Relaxed crystal structures

Rb5Bi4 (C2/m), relaxed in r2SCAN+rVV10:
{"group": "C2/m", "cell": {"a": 12.977, "b": 5.783, "c": 11.91, "beta": 112.31}, "sites": [["Rb", "2a", 0, 0, 0], ["Rb", "4i", 0.0989, 0, 0.3919], ["Rb", "4i", 0.2471, 0, 0.8335], ["Bi", "4i", 0.3921, 0, 0.3914], ["Bi", "4i", 0.4541, 0, 0.1759]]}

Na5Bi4 (I4/mmm), relaxed in r2SCAN+rVV10:
{"group": "I4/mmm", "cell": {"a": 3.42, "c": 44.381}, "sites": [["Na", "2a", 0, 0, 0], ["Na", "4e", 0, 0, 0.1079], ["Na", "4e", 0, 0, 0.2133], ["Bi", "4e", 0, 0, 0.4459], ["Bi", "4e", 0, 0, 0.338]]}

CsNa4Bi4 (P4/mmm), relaxed in r2SCAN+rVV10:
{"group": "P4/mmm", "cell": {"a": 5.018, "c": 11.738}, "sites": [["Cs", "1b", 0, 0, 0.5], ["Na", "1a", 0, 0, 0], ["Na", "1c", 0.5, 0.5, 0], ["Na", "2h", 0.5, 0.5, 0.3509], ["Bi", "4i", 0, 0.5, 0.1978]]}

Na5Bi4 (Immm), relaxed in r2SCAN+rVV10:
{"group": "Immm", "cell": {"a": 30.24, "b": 3.389, "c": 4.871}, "sites": [["Na", "2a", 0, 0, 0], ["Na", "4e", 0.1118, 0, 0], ["Na", "4e", 0.2183, 0, 0], ["Bi", "4e", 0.3298, 0, 0], ["Bi", "4e", 0.4452, 0, 0]]}

Na3Li2Bi4 (I4/mmm), relaxed in r2SCAN+rVV10:
{"group": "I4/mmm", "cell": {"a": 3.486, "c": 37.615}, "sites": [["Na", "2a", 0, 0, 0], ["Na", "4e", 0, 0, 0.1256], ["Li", "4e", 0, 0, 0.2307], ["Bi", "4e", 0, 0, 0.4366], ["Bi", "4e", 0, 0, 0.311]]}

Na3Li2Bi4 (I4/mmm), relaxed in PBE:
{"group": "I4/mmm", "cell": {"a": 3.531, "c": 38.21}, "sites": [["Na", "2a", 0, 0, 0], ["Na", "4e", 0, 0, 0.1256], ["Li", "4e", 0, 0, 0.2311], ["Bi", "4e", 0, 0, 0.4365], ["Bi", "4e", 0, 0, 0.3109]]}

KNa2Li2Bi4 (I4/mmm), relaxed in r2SCAN+rVV10:
{"group": "I4/mmm", "cell": {"a": 3.507, "c": 38.941}, "sites": [["K", "2a", 0, 0, 0], ["Na", "4e", 0, 0, 0.1296], ["Li", "4e", 0, 0, 0.2313], ["Bi", "4e", 0, 0, 0.4297], ["Bi", "4e", 0, 0, 0.3089]]}

K3Li2Bi4 (I4/mmm), relaxed in r2SCAN+rVV10:
{"group": "I4/mmm", "cell": {"a": 3.557, "c": 41.417}, "sites": [["K", "2a", 0, 0, 0], ["K", "4e", 0, 0, 0.1303], ["Li", "4e", 0, 0, 0.2323], ["Bi", "4e", 0, 0, 0.4345], ["Bi", "4e", 0, 0, 0.3045]]}

K2Li3Bi4 (I4/mmm), relaxed in r2SCAN:
{"group": "I4/mmm", "cell": {"a": 3.55, "c": 39.125}, "sites": [["Li", "2a", 0, 0, 0], ["K", "4e", 0, 0, 0.1228], ["Li", "4e", 0, 0, 0.2312], ["Bi", "4e", 0, 0, 0.4482], ["Bi", "4e", 0, 0, 0.3079]]}

K2NaLi2Bi4 (I4/mmm), relaxed in r2SCAN+rVV10:
{"group": "I4/mmm", "cell": {"a": 3.534, "c": 40.113}, "sites": [["Na", "2a", 0, 0, 0], ["K", "4e", 0, 0, 0.1267], ["Li", "4e", 0, 0, 0.2318], ["Bi", "4e", 0, 0, 0.4411], ["Bi", "4e", 0, 0, 0.3063]]}

KNa2Li2Bi4 (I4mm), relaxed in r2SCAN+rVV10:
{"group": "I4mm", "cell": {"a": 3.51, "c": 38.837}, "sites": [["Na", "2a", 0, 0, 0], ["K", "2a", 0, 0, 0.1303], ["Na", "2a", 0, 0, 0.8783], ["Li", "2a", 0, 0, 0.2394], ["Li", "2a", 0, 0, 0.7768], ["Bi", "2a", 0, 0, 0.5603], ["Bi", "2a", 0, 0, 0.6998], ["Bi", "2a", 0, 0, 0.4383], ["Bi", "2a", 0, 0, 0.317]]}

KNa2Li2Bi4 (P4/mmm), relaxed in r2SCAN+rVV10:
{"group": "P4/mmm", "cell": {"a": 3.517, "c": 38.726}, "sites": [["Bi", "1a", 0, 0, 0], ["K", "2h", 0.5, 0.5, 0.0695], ["Bi", "2g", 0, 0, 0.1393], ["Li", "2h", 0.5, 0.5, 0.1789], ["Li", "2g", 0, 0, 0.2166], ["Bi", "2h", 0.5, 0.5, 0.2571], ["Na", "2g", 0, 0, 0.3183], ["Bi", "2h", 0.5, 0.5, 0.3784], ["Na", "2g", 0, 0, 0.4392], ["Bi", "1d", 0.5, 0.5, 0.5]]}

KNa2Li2Bi4 (Cm), relaxed in r2SCAN+rVV10:
{"group": "Cm", "cell": {"a": 12.393, "b": 4.869, "c": 10.683, "beta": 123.71}, "sites": [["Li", "2a", 0, 0, 0], ["K", "2a", 0.1849, 0, 0.4613], ["Na", "2a", 0.9607, 0, 0.6151], ["Li", "2a", 0.2324, 0, 0.9114], ["Na", "2a", 0.7998, 0, 0.1721], ["Bi", "2a", 0.4478, 0, 0.4107], ["Bi", "2a", 0.6997, 0, 0.7279], ["Bi", "2a", 0.5039, 0, 0.1655], ["Bi", "2a", 0.526, 0, 0.8455]]}
